Relaxed point defects in MgCdSi2P4 (I-4)

Each is one defect in a periodic cell, named by the atoms that it adds and removes. Nearby atoms may have rearranged, and its site needn't be the most stable one. Unless it was free, the lattice is the bulk crystal's, which may come from another functional.

One P vacancy (Cd6Mg6P23Si12, charge +3), relaxed in r2SCAN:
47
Lattice="-8.5527 2.8509 -5.1771 -2.8509 8.5527 5.1771 2.8509 8.5527 -5.1771" pbc="T T T"
Cd -5.743 8.469 -7.801
P -4.168 10.145 -6.474
P -7.124 12.533 -6.491
P -7.161 6.895 -6.412
Si -5.933 10.957 -5.542
Mg -8.542 14.241 -5.185
Si -5.758 5.694 -5.145
Mg -2.855 8.476 -5.101
P -1.124 9.884 -3.966
P -6.815 15.645 -3.965
P -6.911 4.229 -3.912
P -4.544 7.085 -3.873
P 1.196 7.109 -3.919
P -6.869 9.984 -3.849
Si -5.699 2.869 -2.633
Cd -8.548 5.702 -2.628
Si -5.687 8.507 -2.597
Si 0.002 8.491 -2.617
Cd -8.621 11.477 -2.631
Cd -2.863 5.666 -2.525
Cd -2.572 11.186 -2.389
Si -5.923 14.639 -2.254
P -1.388 1.707 -1.261
P -7.133 7.373 -1.279
P -1.416 7.383 -1.27
P -9.975 9.75 -1.294
P -4.321 9.743 -1.29
P -7.131 13.108 -1.26
P -1.412 13.104 -1.297
P -4.173 15.463 -1.32
P -4.351 3.987 -1.21
Mg -5.476 5.906 -0.147
Si -2.838 2.846 -0.004
Mg -0.058 5.699 0.037
Si -8.519 8.619 -0.027
Si -2.839 8.59 -0.013
Mg -5.682 11.439 -0.011
Si -2.851 14.209 0.046
P -7.366 10.042 1.247
P -1.695 10.06 1.242
P -1.716 4.277 1.304
P -3.976 7.182 1.318
P -4.049 12.815 1.3
Cd -5.661 8.679 2.542
Si -2.836 5.722 2.588
Si -2.854 11.431 2.603
Mg -2.869 8.538 5.143

One P vacancy (Cd6Mg6P23Si12, charge -3), relaxed in r2SCAN:
47
Lattice="-8.5527 2.8509 -5.1771 -2.8509 8.5527 5.1771 2.8509 8.5527 -5.1771" pbc="T T T"
Mg -5.705 11.417 -10.339
Cd -5.719 8.549 -7.836
Cd -5.727 14.178 -7.711
P -4.229 10.155 -6.558
P -7.132 6.881 -6.448
P -7.084 12.446 -6.39
Si -5.624 5.697 -5.24
Mg -8.446 8.64 -5.111
Mg -2.87 8.65 -5.101
Si -0.032 11.418 -5.147
Si -5.201 11.571 -5.053
Mg -3.487 13.771 -4.746
P -6.886 15.693 -3.952
P -6.807 4.255 -3.942
P -4.525 7.141 -3.885
P 1.143 7.152 -3.899
P -1.146 9.981 -3.859
P -6.655 10.053 -3.914
Cd -3.147 11.489 -2.947
Si -5.453 14.35 -2.753
Cd -8.447 11.441 -2.652
Si -5.666 2.81 -2.6
Si 0.001 8.586 -2.565
Si -0.039 14.24 -2.592
Cd -2.844 17.082 -2.597
Cd -2.927 5.662 -2.491
Si -5.701 8.53 -2.533
P -6.978 13.169 -1.404
P -1.429 1.705 -1.275
P -1.411 7.351 -1.254
P -4.24 9.713 -1.289
P -9.99 9.777 -1.335
P -1.481 13.047 -1.313
P -7.105 7.311 -1.195
P -4.322 15.551 -1.159
P -4.438 4.054 -1.135
Mg 0.022 11.349 -0.109
Mg -5.669 11.434 -0.099
Si -2.901 8.488 0.024
Si -8.579 8.564 -0.047
Si -2.859 14.29 -0.022
P -4.124 6.982 1.22
P -7.333 10.012 1.202
P -1.649 4.312 1.281
P -1.705 9.98 1.265
P -4.04 12.831 1.284
Si -2.856 11.412 2.581

One P vacancy (Cd6Mg6P23Si12, charge +1), loosely relaxed in r2SCAN:
47
Lattice="-8.5527 2.8509 -5.1771 -2.8509 8.5527 5.1771 2.8509 8.5527 -5.1771" pbc="T T T"
Cd -5.712 8.555 -7.776
P -7.125 6.88 -6.451
P -4.247 10.24 -6.462
P -7.113 12.586 -6.436
Si -5.677 5.698 -5.205
Mg -8.541 8.566 -5.174
Mg -2.859 8.55 -5.198
Si -5.658 11.417 -5.144
Mg -2.892 14.246 -5.101
P -6.847 4.249 -3.933
P -4.514 7.13 -3.915
P 1.171 7.142 -3.925
P -1.141 9.924 -3.934
P -6.835 9.963 -3.888
P -6.846 15.64 -3.934
Si -5.698 2.855 -2.593
Cd -8.547 5.694 -2.625
Cd -2.873 5.695 -2.554
Si -5.695 8.515 -2.591
Si 0.024 8.532 -2.562
Cd -8.567 11.397 -2.614
Si -5.705 14.264 -2.603
Cd -2.745 11.289 -2.516
P -1.409 1.704 -1.273
P -7.118 7.351 -1.254
P -1.411 7.382 -1.266
P -10.004 9.729 -1.277
P -4.324 9.736 -1.282
P -7.088 13.055 -1.322
P -1.442 13.094 -1.325
P -4.294 15.415 -1.305
P -4.343 4.037 -1.217
Mg -0.002 0.013 -0.01
Si -2.851 2.864 -0.001
Si -8.55 8.571 -0.015
Si -2.858 8.566 -0.015
Mg -5.714 11.411 0.011
Mg -0.013 11.401 -0.026
Si -2.87 14.249 0.003
P -1.683 4.304 1.269
P -4.033 7.121 1.273
P -7.38 9.998 1.281
P -1.693 10.005 1.265
P -4.034 12.814 1.283
Si -2.848 5.713 2.568
Cd -5.694 8.578 2.602
Si -2.848 11.416 2.587

One P vacancy (Cd6Mg6P23Si12, charge -1), loosely relaxed in r2SCAN:
47
Lattice="-8.5527 2.8509 -5.1771 -2.8509 8.5527 5.1771 2.8509 8.5527 -5.1771" pbc="T T T"
Cd -5.696 8.47 -7.877
Cd -5.71 14.216 -7.794
P -4.254 10.116 -6.599
P -7.124 6.864 -6.464
P -7.084 12.538 -6.394
Si -5.622 5.68 -5.255
Mg -8.497 8.579 -5.167
Si -5.413 11.442 -5.177
Si -0.033 11.438 -5.172
Mg -2.894 8.637 -5.1
Mg -3.389 13.924 -4.792
P -6.812 4.244 -3.959
P -6.801 15.615 -3.953
P -4.522 7.119 -3.905
P 1.179 7.174 -3.878
P -6.76 9.965 -3.945
P -1.153 9.998 -3.853
Cd -8.451 11.433 -2.651
Si -5.389 14.323 -2.667
Si -5.683 2.803 -2.614
Si -5.724 8.49 -2.588
Cd -2.889 11.439 -2.571
Cd -2.93 5.664 -2.505
Si 0.024 8.571 -2.532
P -6.966 13.148 -1.403
P -1.432 1.712 -1.277
P -1.419 7.371 -1.261
P -4.327 9.727 -1.304
P -9.982 9.767 -1.333
P -1.451 13.131 -1.28
P -7.11 7.302 -1.222
P -4.441 4.047 -1.149
P -4.302 15.589 -1.135
Mg 0.005 0.02 -0.014
Si -8.572 8.549 -0.05
Si -2.902 8.526 -0.01
Mg -5.709 11.446 -0.04
Mg 0.013 11.38 -0.023
Si -2.882 14.338 0.025
P -4.126 7.031 1.203
P -7.352 9.994 1.215
P -1.68 4.319 1.265
P -1.721 9.977 1.267
P -4.036 12.838 1.289
Si -2.871 5.736 2.552
Cd -5.693 8.555 2.586
Si -2.857 11.414 2.583

One P vacancy (Cd6Mg6P23Si12, charge +2, atomic moments summing to 0.4 μB), loosely relaxed in r2SCAN:
47
Lattice="-8.5527 2.8509 -5.1771 -2.8509 8.5527 5.1771 2.8509 8.5527 -5.1771" pbc="T T T"
Cd -5.733 8.494 -7.815
P -4.186 10.166 -6.488
P -7.138 12.56 -6.483
P -7.144 6.894 -6.426
Si -5.897 11.043 -5.475
Si -5.709 5.696 -5.185
Mg -8.535 14.257 -5.166
Mg -2.857 8.501 -5.125
P -6.884 4.244 -3.934
P -4.536 7.107 -3.888
P 1.182 7.136 -3.913
P -1.153 9.929 -3.946
P -6.825 15.651 -3.925
P -6.879 9.967 -3.85
Si -5.694 2.87 -2.635
Cd -8.542 5.702 -2.634
Si -5.691 8.502 -2.587
Si -0.013 8.517 -2.611
Cd -8.593 11.471 -2.587
Cd -2.864 5.682 -2.546
Si -5.714 14.376 -2.49
Cd -2.639 11.242 -2.4
P -1.402 1.709 -1.269
P -7.133 7.367 -1.263
P -1.42 7.391 -1.27
P -9.982 9.743 -1.286
P -4.327 9.737 -1.277
P -7.09 13.102 -1.288
P -1.406 13.108 -1.288
P -4.239 15.471 -1.26
P -4.35 4.012 -1.22
Si -2.847 2.859 -0.004
Mg -0.04 5.704 0.011
Mg -5.588 5.827 -0.039
Si -8.544 8.593 -0.008
Si -2.847 8.585 -0.005
Mg -5.702 11.436 0.001
Si -2.856 14.247 0.019
P -1.701 4.291 1.288
P -3.997 7.163 1.308
P -7.365 10.018 1.264
P -1.691 10.041 1.261
P -4.034 12.823 1.286
Si -2.836 5.721 2.583
Cd -5.688 8.615 2.593
Si -2.854 11.434 2.597
Mg -2.867 8.551 5.149

One P vacancy (Cd6Mg6P23Si12, charge -2, atomic moments summing to 0.4 μB), loosely relaxed in r2SCAN:
47
Lattice="-8.5527 2.8509 -5.1771 -2.8509 8.5527 5.1771 2.8509 8.5527 -5.1771" pbc="T T T"
Cd -5.713 8.512 -7.848
Cd -5.716 14.205 -7.756
P -4.231 10.124 -6.568
P -7.129 6.869 -6.45
P -7.063 12.493 -6.381
Si -5.622 5.687 -5.24
Si -0.03 11.422 -5.153
Mg -8.474 8.603 -5.133
Mg -2.86 8.641 -5.073
Si -5.318 11.481 -5.106
Mg -3.442 13.824 -4.746
P -6.866 15.665 -3.96
P -6.809 4.246 -3.943
P -4.521 7.126 -3.885
P 1.172 7.161 -3.896
P -6.715 9.995 -3.914
P -1.14 10.002 -3.822
Cd -3.09 11.513 -2.847
Si -5.436 14.354 -2.717
Si -5.669 2.801 -2.604
Cd -8.449 11.443 -2.645
Si -0.041 14.267 -2.613
Cd -2.917 5.664 -2.494
Si -5.712 8.499 -2.545
Si 0.032 8.574 -2.546
P -6.971 13.162 -1.4
P -1.431 1.709 -1.281
P -1.402 7.366 -1.254
P -4.274 9.726 -1.311
P -9.989 9.769 -1.342
P -1.482 13.077 -1.319
P -7.106 7.294 -1.191
P -4.433 4.047 -1.143
P -4.311 15.572 -1.147
Si -8.583 8.556 -0.05
Mg -5.683 11.438 -0.071
Mg 0.008 11.37 -0.082
Mg 0.005 0.018 -0.009
Si -2.893 8.518 0.001
Si -2.864 14.311 -0.007
P -4.123 7.015 1.2
P -7.343 10.002 1.202
P -1.667 4.316 1.276
P -1.706 9.983 1.267
P -4.034 12.838 1.284
Cd -5.695 8.541 2.578
Si -2.855 11.416 2.58

One Mg vacancy (Cd6Mg5P24Si12, charge -2), relaxed in r2SCAN:
47
Lattice="-8.5527 2.8509 -5.1771 -2.8509 8.5527 5.1771 2.8509 8.5527 -5.1771" pbc="T T T"
Cd -5.748 8.626 -7.865
P -7.119 6.886 -6.471
P -4.261 10.25 -6.488
P -7.161 12.567 -6.475
Si -5.721 5.677 -5.157
Mg -2.847 8.57 -5.221
Si -5.719 11.396 -5.203
P -6.929 4.145 -4.075
P 1.218 7.245 -4.042
P -4.52 7.16 -3.927
P -6.889 9.969 -3.887
P -1.169 9.965 -3.927
P -4.541 12.839 -3.915
P -6.867 15.651 -3.914
Si -5.723 2.89 -2.667
Cd -8.515 5.611 -2.71
Si 0.013 8.51 -2.652
Cd -2.854 5.7 -2.59
Si -5.705 8.539 -2.6
Cd -2.84 11.406 -2.591
Si -5.704 14.249 -2.592
Cd -8.643 11.365 -2.498
Si 0.048 14.268 -2.53
P -4.313 4.019 -1.286
P -7.115 7.345 -1.311
P -1.405 7.39 -1.275
P -4.297 9.714 -1.265
P -7.111 13.081 -1.275
P -1.419 13.092 -1.258
P -4.283 15.418 -1.281
P -1.307 1.623 -1.131
P -10.085 9.773 -1.125
Si -2.825 2.843 -0.052
Si -8.571 8.546 -0.05
Mg -5.693 5.704 -0.001
Mg -0.004 5.685 0
Si -2.854 8.542 0.022
Mg -5.724 11.388 0.021
Mg -0.01 11.393 0.002
Si -2.846 14.28 0.046
P -1.696 4.292 1.282
P -4.014 7.09 1.301
P -7.382 9.95 1.291
P -1.701 10.006 1.296
P -4.026 12.789 1.276
Si -2.899 11.386 2.65
Cd -5.622 8.604 2.674

One Mg vacancy (Cd6Mg5P24Si12, charge -1, atomic moments summing to 0.5 μB), relaxed in r2SCAN:
47
Lattice="-8.5527 2.8509 -5.1771 -2.8509 8.5527 5.1771 2.8509 8.5527 -5.1771" pbc="T T T"
Cd -5.726 8.628 -7.866
P -7.109 6.902 -6.466
P -4.267 10.245 -6.48
P -7.16 12.57 -6.471
Si -5.707 5.688 -5.169
Mg -2.853 8.561 -5.217
Si -5.722 11.399 -5.196
P -6.944 4.185 -4.069
P 1.221 7.243 -4.04
P -4.522 7.156 -3.917
P -6.889 9.968 -3.885
P -1.181 9.958 -3.917
P -4.537 12.838 -3.918
P -6.865 15.65 -3.91
Si -5.741 2.87 -2.664
Cd -8.524 5.631 -2.666
Cd -2.849 5.713 -2.589
Si -5.706 8.543 -2.597
Si 0.016 8.52 -2.646
Cd -2.853 11.405 -2.586
Si -5.709 14.238 -2.596
Cd -2.815 17.077 -2.555
Cd -8.632 11.361 -2.504
Si 0.052 14.272 -2.515
P -4.304 4.011 -1.311
P -7.107 7.348 -1.297
P -1.399 7.391 -1.277
P -4.298 9.715 -1.263
P -7.113 13.075 -1.276
P -1.413 13.085 -1.262
P -4.296 15.398 -1.269
P -1.386 1.645 -1.21
P -10.078 9.782 -1.116
Si -2.857 2.86 -0.007
Mg -5.687 5.694 -0.001
Mg -0.003 5.695 0.004
Si -8.569 8.539 -0.039
Si -2.847 8.547 0.013
Mg -5.714 11.396 0.012
Mg -0.002 11.395 0.002
Si -2.835 14.268 0.037
P -1.688 4.296 1.291
P -3.993 7.081 1.292
P -7.383 9.965 1.282
P -1.683 9.997 1.292
P -4.025 12.789 1.291
Si -2.846 11.397 2.633

One Cd vacancy (Cd5Mg6P24Si12, charge -2), loosely relaxed in r2SCAN:
47
Lattice="-8.5527 2.8509 -5.1771 -2.8509 8.5527 5.1771 2.8509 8.5527 -5.1771" pbc="T T T"
Mg -5.673 11.493 -10.207
Cd -5.693 8.539 -7.776
P -7.021 12.617 -6.615
P -4.23 10.222 -6.47
P -7.125 6.87 -6.421
Si -5.725 11.418 -5.253
Mg -8.469 14.218 -5.317
Mg -2.844 8.555 -5.18
Si -5.7 5.665 -5.125
Si 0.027 11.435 -5.106
Mg -8.578 8.456 -5.027
P 1.15 7.131 -3.896
P -4.516 7.163 -3.9
P -1.157 9.919 -3.893
P -6.848 9.972 -3.924
P -4.535 12.851 -3.943
P -6.865 15.662 -3.95
P -6.886 4.368 -3.748
Si -5.691 2.868 -2.629
Cd -2.862 5.705 -2.555
Si -5.726 8.547 -2.572
Cd -8.561 11.393 -2.6
Cd -2.846 11.415 -2.632
Si -5.706 14.253 -2.624
Si 0.029 8.541 -2.529
P -7.242 7.358 -1.46
P -1.394 1.686 -1.251
P -4.276 9.732 -1.288
P -7.105 13.085 -1.283
P -1.422 13.09 -1.278
P -4.297 15.424 -1.285
P -4.284 4.002 -1.244
P -1.379 7.339 -1.216
P -10.059 9.779 -1.248
Mg -5.798 5.749 -0.154
Si -8.538 8.554 -0.086
Si -2.85 8.548 -0.01
Mg -5.697 11.398 -0.012
Si -2.864 14.245 -0.002
P -4.062 7.104 1.223
P -7.379 9.984 1.244
P -1.661 10.017 1.237
P -4.024 12.8 1.289
P -1.656 4.196 1.462
Si -2.87 5.704 2.555
Cd -5.689 8.575 2.583
Si -2.826 11.401 2.602

One Cd vacancy (Cd5Mg6P24Si12, charge -1, atomic moments summing to 0.5 μB), loosely relaxed in r2SCAN:
47
Lattice="-8.5527 2.8509 -5.1771 -2.8509 8.5527 5.1771 2.8509 8.5527 -5.1771" pbc="T T T"
Mg -5.676 11.492 -10.185
Cd -5.698 8.539 -7.777
P -7.062 12.63 -6.612
P -4.228 10.219 -6.477
P -7.118 6.863 -6.427
Si -5.709 11.436 -5.28
Mg -8.492 14.226 -5.283
Mg -2.843 8.552 -5.191
Si -5.698 5.673 -5.123
Mg -8.542 8.477 -5.073
Si 0.041 11.396 -5.098
P 1.149 7.124 -3.901
P -4.511 7.166 -3.901
P -1.167 9.914 -3.887
P -6.855 9.996 -3.949
P -4.542 12.846 -3.939
P -6.871 15.662 -3.943
P -6.872 4.374 -3.717
Si -5.673 2.856 -2.613
Cd -2.86 5.701 -2.564
Si -5.716 8.571 -2.609
Cd -8.557 11.406 -2.604
Cd -2.857 11.408 -2.632
Si -5.711 14.252 -2.62
Si -0.035 14.27 -2.577
Si 0.02 8.525 -2.547
P -7.219 7.382 -1.438
P -1.38 1.67 -1.251
P -4.291 9.725 -1.28
P -7.111 13.085 -1.277
P -1.433 13.075 -1.273
P -4.298 15.422 -1.29
P -4.262 3.995 -1.236
P -1.383 7.335 -1.223
P -10.058 9.8 -1.245
Mg -5.791 5.708 -0.145
Si -8.569 8.569 -0.071
Si -2.848 8.541 -0.014
Mg -5.698 11.407 -0.011
Si -2.87 14.241 -0.003
P -4.054 7.08 1.208
P -7.374 9.981 1.24
P -1.671 10.007 1.239
P -4.025 12.798 1.291
P -1.649 4.25 1.435
Cd -5.686 8.559 2.588
Si -2.825 11.4 2.599

One Si vacancy (Cd6Mg6P24Si11, charge -4), loosely relaxed in r2SCAN:
47
Lattice="-8.5527 2.8509 -5.1771 -2.8509 8.5527 5.1771 2.8509 8.5527 -5.1771" pbc="T T T"
Cd -5.577 8.39 -7.876
Si -2.86 11.362 -7.76
Cd -5.749 14.276 -7.645
P -4.215 10.116 -6.478
P -7.171 6.86 -6.428
P -7.118 12.512 -6.361
Mg -2.755 8.375 -5.27
Si -5.733 5.573 -5.191
Mg 2.831 8.547 -5.153
Si -0.008 11.394 -5.18
Si -5.818 17.143 -5.176
Si -5.548 11.354 -5.132
Mg -8.414 14.343 -5.093
Mg -3.02 14.187 -5.044
P -4.584 7.114 -3.928
P -6.859 9.934 -3.913
P -1.147 9.915 -3.908
P -6.661 15.618 -3.895
P -6.953 4.251 -3.804
P 1.234 7.106 -3.808
P -4.69 12.836 -3.798
Cd -2.879 11.468 -2.709
Cd -2.88 5.683 -2.633
Si -5.706 8.532 -2.589
Si 0.048 8.542 -2.562
Cd -8.44 11.544 -2.536
Cd -2.972 17.051 -2.505
P -9.992 9.829 -1.367
P -4.302 15.245 -1.363
P -1.422 1.674 -1.294
P -1.429 7.381 -1.284
P -4.298 9.754 -1.289
P -1.368 13.076 -1.252
P -7.09 13.292 -1.341
P -4.328 4.035 -1.236
P -7.126 7.429 -1.234
Mg -5.782 11.555 -0.138
Mg -0.003 5.706 0.002
Si -2.878 8.576 -0.012
Si -2.836 14.358 -0.037
P -7.37 10.05 1.215
P -1.684 10.026 1.242
P -4.003 12.828 1.236
P -1.697 4.299 1.289
P -4.052 7.116 1.251
Si -2.875 5.736 2.592
Si -2.861 11.421 2.57

One Si vacancy (Cd6Mg6P24Si11, charge -3, atomic moments summing to 0.5 μB), loosely relaxed in r2SCAN:
47
Lattice="-8.5527 2.8509 -5.1771 -2.8509 8.5527 5.1771 2.8509 8.5527 -5.1771" pbc="T T T"
Mg -5.717 11.398 -10.316
Cd -5.573 8.386 -7.791
Si -2.857 11.363 -7.749
Cd -5.739 14.273 -7.675
P -7.169 6.848 -6.415
P -4.209 10.137 -6.436
P -7.142 12.527 -6.411
Si -5.723 5.571 -5.183
Mg -2.746 8.377 -5.249
Si -5.613 11.385 -5.169
Si -0.008 11.39 -5.173
Si -5.739 17.115 -5.192
Mg -2.946 14.227 -5.109
Mg -8.49 14.264 -5.139
P -6.72 15.568 -3.968
P -4.576 7.118 -3.932
P -1.173 9.936 -3.892
P -6.868 9.963 -3.911
P -4.677 12.918 -3.896
P -6.937 4.242 -3.805
P 1.241 7.095 -3.806
Cd -2.912 11.502 -2.655
Cd -2.873 5.686 -2.637
Si 0.026 8.532 -2.579
Si -5.691 8.556 -2.613
Cd -8.463 11.524 -2.488
Cd -2.943 17.054 -2.478
P -4.302 15.253 -1.367
P -1.413 1.675 -1.275
P -7.095 7.416 -1.275
P -1.434 7.382 -1.283
P -9.994 9.783 -1.313
P -4.306 9.765 -1.282
P -7.09 13.29 -1.347
P -4.307 4.027 -1.248
P -1.38 13.089 -1.25
Mg -5.794 11.551 -0.119
Mg -0.001 5.714 0
Si -2.876 8.577 -0.01
Si -2.844 14.361 -0.027
P -7.365 10.026 1.243
P -4.001 12.824 1.232
P -1.692 4.298 1.284
P -4.043 7.126 1.264
P -1.691 10.001 1.273
Si -2.863 5.725 2.59
Si -2.866 11.42 2.578

One interstitial P atom (Cd6Mg6P25Si12, charge +1), loosely relaxed in r2SCAN:
49
Lattice="-8.5527 2.8509 -5.1771 -2.8509 8.5527 5.1771 2.8509 8.5527 -5.1771" pbc="T T T"
Cd -5.704 8.647 -7.751
Cd -5.678 14.247 -7.656
P -7.164 6.962 -6.448
P -4.268 10.309 -6.413
P -7.165 12.638 -6.358
Si -5.752 5.763 -5.182
Mg -2.91 14.194 -5.184
Mg -2.883 8.647 -5.13
Si -5.733 11.434 -5.126
Si -0.087 11.495 -5.138
Mg -8.574 14.296 -5.071
Si -5.684 17.127 -5.121
P -6.962 4.324 -3.933
P -4.568 7.185 -3.91
P 1.215 7.264 -3.904
P -6.891 9.965 -3.881
P -1.179 10.018 -3.876
P -4.573 12.863 -3.824
P -6.86 15.721 -3.836
Cd -2.764 16.165 -2.75
Cd -2.839 5.803 -2.612
Si -5.708 8.578 -2.572
Si 0.029 8.637 -2.568
Cd -8.575 11.41 -2.604
Si -5.79 3.002 -2.547
Cd -2.84 11.447 -2.541
Si 0.126 14.167 -2.545
Si -5.763 14.266 -2.541
P -1.566 1.803 -1.379
P -4.306 4.129 -1.307
P -1.385 7.454 -1.288
P -4.302 9.748 -1.279
P -7.204 13.124 -1.291
P -7.082 7.417 -1.197
P -9.966 9.746 -1.238
P -1.381 13.114 -1.234
P -4.391 15.404 -1.143
Mg -5.603 11.609 -0.129
Mg -0.042 5.75 0.013
Si -2.844 8.595 -0.013
Si -2.789 14.327 0.056
P -3.75 6.814 1.069
P -7.487 10.302 1.194
P -1.592 4.213 1.308
P -1.738 10.022 1.328
P -3.987 12.928 1.262
P -5.401 9.967 1.837
Si -2.854 11.517 2.58
Mg -2.903 8.615 5.059

One interstitial P atom (Cd6Mg6P25Si12, charge +3), loosely relaxed in r2SCAN:
49
Lattice="-8.5527 2.8509 -5.1771 -2.8509 8.5527 5.1771 2.8509 8.5527 -5.1771" pbc="T T T"
Cd -5.834 8.165 -7.963
Si -3.037 11.214 -7.847
P -4.382 9.832 -6.743
P -6.955 12.48 -6.532
P -7.216 6.868 -6.318
P -2.031 12.28 -6.039
Si -5.577 11.132 -5.435
Mg 2.711 8.59 -5.255
Si -5.719 5.645 -5.16
Si -0.087 11.329 -5.088
Mg -8.309 13.956 -5.103
Mg -8.541 8.548 -4.961
Mg -3.102 8.759 -4.864
P -3.655 11.91 -4.5
P -6.928 4.176 -3.967
P -6.778 15.564 -4.022
P 1.23 6.997 -3.946
P -6.793 10.079 -3.879
P -1.009 9.741 -3.813
P -4.643 7.058 -3.737
P -3.685 13.791 -3.362
Cd -8.541 5.703 -2.703
Cd -2.671 5.984 -2.646
Si -5.75 8.611 -2.58
Cd -8.609 11.456 -2.604
Cd -2.973 17.109 -2.597
Si 0.168 8.377 -2.534
Si -5.659 14.49 -2.393
Cd -2.446 10.949 -2.213
P -2.098 13.416 -1.785
P -7.251 7.478 -1.398
P -1.559 1.738 -1.332
P -10.123 9.742 -1.315
P -7.087 13.127 -1.309
P -4.339 9.721 -1.197
P -1.302 7.402 -1.117
P -4.505 15.774 -1.005
Mg -5.401 6.181 -0.425
Si -8.629 8.611 -0.059
Si -2.785 8.66 0.03
Mg -5.745 11.448 -0.014
Si -3.1 14.395 0.042
P -7.403 10.002 1.197
P -1.821 4.274 1.31
P -3.983 7.293 1.256
P -1.695 10.162 1.278
P -4.128 12.841 1.317
Si -2.964 5.77 2.495
Si -2.919 11.485 2.657

One interstitial P atom (Cd6Mg6P25Si12, charge -1), relaxed in r2SCAN:
49
Lattice="-8.5527 2.8509 -5.1771 -2.8509 8.5527 5.1771 2.8509 8.5527 -5.1771" pbc="T T T"
Cd -5.707 8.517 -7.825
Si -2.855 11.361 -7.788
P -7.079 6.807 -6.496
P -4.289 10.236 -6.469
P -7.144 12.764 -6.287
Si -5.716 5.628 -5.177
Mg -2.894 8.577 -5.174
Si -5.692 11.445 -5.194
Mg -2.807 14.23 -5.145
Mg -8.524 14.397 -4.949
P -6.915 4.118 -3.984
P -6.863 9.97 -3.97
P -4.567 7.128 -3.916
P -1.198 10.018 -3.926
P -4.521 12.878 -3.883
P -6.707 15.694 -3.809
P 0.936 7.324 -3.435
Cd -8.553 5.671 -2.692
Cd -8.539 11.45 -2.685
Cd -2.956 11.361 -2.652
Si -5.733 8.549 -2.617
Si -5.63 14.253 -2.505
Cd -2.848 17.009 -2.505
Cd -2.964 5.791 -2.431
Si -0.132 8.846 -2.356
P -0.955 12.685 -1.773
P -9.832 9.674 -1.389
P -4.325 3.97 -1.254
P -7.063 7.306 -1.311
P -4.371 9.754 -1.257
P -7.092 13.053 -1.281
P -1.373 1.534 -1.194
P -1.51 7.538 -1.188
P -4.305 15.415 -1.117
Mg 0.145 5.839 -0.342
P -1.064 14.041 -0.141
Si -2.81 2.817 -0.049
Si -8.453 8.517 -0.032
Mg -0.152 16.672 0.009
Si -2.966 8.602 0.076
Mg -5.724 11.429 0.059
Si -3.081 14.427 0.486
P -1.43 4.308 0.92
P -3.986 7.056 1.322
P -7.326 9.948 1.309
P -1.753 10.063 1.268
P -4.177 12.79 1.519
Si -2.563 5.597 2.337
Si -2.892 11.351 2.684

One interstitial P atom (Cd6Mg6P25Si12, charge -3), loosely relaxed in r2SCAN:
49
Lattice="-8.5527 2.8509 -5.1771 -2.8509 8.5527 5.1771 2.8509 8.5527 -5.1771" pbc="T T T"
Cd -5.701 8.511 -7.829
Si -2.869 11.332 -7.769
P -7.037 6.755 -6.522
P -4.286 10.178 -6.459
P -7.147 12.622 -6.477
Si -5.681 5.612 -5.191
Mg -2.827 8.517 -5.165
Si -5.734 11.396 -5.211
Si -5.665 17.054 -5.167
Mg -2.886 14.281 -5.049
P -6.926 9.865 -4.058
P 1.153 7.079 -3.953
P -1.098 9.964 -3.966
P -6.89 4.177 -3.928
P -4.608 7.17 -3.936
P -4.587 12.829 -3.898
P -6.866 15.585 -3.913
P -1.441 4.742 -3.069
Cd -8.565 5.728 -2.669
Cd -2.688 11.53 -2.653
Si -5.733 8.58 -2.625
Si 0.046 8.563 -2.647
Cd -2.788 16.955 -2.579
Si -5.714 14.214 -2.529
Cd -8.249 11.263 -2.449
Cd -3.327 6.017 -2.138
P -1.196 13.316 -1.502
P -1.38 1.658 -1.375
P -7.088 7.342 -1.286
P -1.447 7.594 -1.308
P -9.869 9.685 -1.306
P -4.325 9.86 -1.331
P -4.28 15.344 -1.213
P -4.46 3.955 -1.133
P -6.947 12.988 -1.099
Mg -0.066 5.655 -0.507
Si -2.806 2.835 -0.105
Si -2.759 8.781 0.015
Mg -0.157 11.413 -0.026
P -2.649 11.838 0.253
Si -3.075 14.049 0.273
Mg -5.347 11.583 0.384
P -1.546 4.326 1.024
P -3.894 7.16 1.108
P -7.314 9.966 1.294
P -1.518 9.736 1.61
Si -2.655 5.753 2.362
Si -2.853 11.46 2.452
Mg -2.86 8.466 5.039

One interstitial P atom (Cd6Mg6P25Si12, charge +2, atomic moments summing to 0.5 μB), loosely relaxed in r2SCAN:
49
Lattice="-8.5527 2.8509 -5.1771 -2.8509 8.5527 5.1771 2.8509 8.5527 -5.1771" pbc="T T T"
Cd -5.709 8.657 -7.76
Si -2.935 11.562 -7.693
Cd -5.681 14.253 -7.675
P -7.16 6.96 -6.445
P -4.281 10.316 -6.414
P -7.167 12.645 -6.375
Si -5.751 5.765 -5.175
Mg -2.914 14.209 -5.187
Mg -2.903 8.668 -5.123
Si -5.735 11.453 -5.13
Si -0.102 11.5 -5.126
Mg -8.564 14.313 -5.089
P -6.945 4.311 -3.935
P -4.56 7.182 -3.916
P 1.182 7.247 -3.904
P -6.885 9.974 -3.896
P -1.185 10.015 -3.881
P -4.567 12.874 -3.825
P -6.849 15.743 -3.839
Cd -2.771 16.106 -2.667
Cd -2.847 5.81 -2.611
Si -5.699 8.584 -2.598
Si 0.018 8.639 -2.568
Cd -8.577 11.398 -2.624
Cd -2.833 11.454 -2.562
Si 0.122 14.182 -2.521
Si -5.773 14.26 -2.545
P -1.565 1.814 -1.38
P -4.299 4.14 -1.296
P -1.385 7.446 -1.29
P -4.292 9.75 -1.304
P -7.228 13.122 -1.3
P -7.067 7.418 -1.23
P -9.952 9.753 -1.227
P -1.4 13.123 -1.236
P -4.438 15.387 -1.107
Mg -5.606 11.602 -0.199
Mg -0.032 5.757 0.007
Si -8.509 8.556 0.029
Si -2.829 8.615 -0.035
Si -2.823 14.302 0.065
P -3.762 6.868 1.096
P -1.612 4.245 1.299
P -1.719 10.024 1.312
P -7.441 10.243 1.279
P -4.012 12.888 1.29
P -5.35 9.944 1.831
Si -2.823 11.503 2.582
Mg -2.899 8.595 5.086
